Relaxed point defects in CaScPt2 (P4/mmm)

Each is one defect in a periodic cell, named by the atoms that it adds and removes. Nearby atoms may have rearranged, and its site needn't be the most stable one. Unless it was free, the lattice is the bulk crystal's, which may come from another functional.

One Sc vacancy (Ca12Pt24Sc11), relaxed in r2SCAN:
47
Lattice="6.6501 -3.3251 -6.9847 6.6501 3.3251 6.9847 3.3251 -6.6501 6.9847" pbc="T T T"
Ca 6.647 -3.325 -6.885
Pt 8.328 -5.015 -1.963
Pt 4.977 -1.633 -1.965
Pt 8.332 -1.64 -1.967
Ca 6.653 -3.325 -0.1
Ca 6.658 -6.664 0.02
Ca 9.968 -6.636 -0.02
Ca 3.321 -3.314 0.025
Ca 9.976 -3.313 0.02
Ca 3.329 -0.011 -0.025
Ca 9.974 -0.012 -0.02
Pt 11.663 -8.282 1.948
Pt 8.297 -8.285 1.963
Pt 5.003 -4.974 1.992
Pt 8.326 -4.979 1.996
Pt 11.635 -4.987 2.002
Pt 1.673 -1.692 1.965
Pt 11.618 -1.686 1.967
Pt 4.984 -1.645 1.993
Pt 8.322 -1.637 1.999
Sc 6.661 -6.656 3.492
Sc 9.983 -6.745 3.482
Sc 13.292 -6.65 3.487
Sc 3.314 -3.319 3.493
Sc 6.656 -3.313 3.489
Sc 9.984 -3.325 3.498
Sc 13.293 -3.23 3.502
Sc 3.208 0.001 3.485
Sc 6.65 0 3.492
Sc 10.093 -0.001 3.5
Pt 4.972 -5.001 4.993
Pt 8.339 -4.992 4.987
Pt 11.64 -4.988 4.983
Pt 14.95 -4.996 4.988
Pt 11.613 -1.693 5.037
Pt 4.968 -1.632 4.984
Pt 8.332 -1.627 4.995
Pt 4.978 1.637 4.986
Pt 8.316 1.645 4.992
Ca 9.982 -6.647 6.984
Ca 6.644 -3.333 6.981
Ca 9.982 -3.317 6.988
Ca 6.644 -0.003 6.986
Pt 8.294 -5.023 8.975
Pt 11.657 -5.018 8.985
Pt 8.286 -1.658 8.983
Sc 9.969 -3.337 10.481
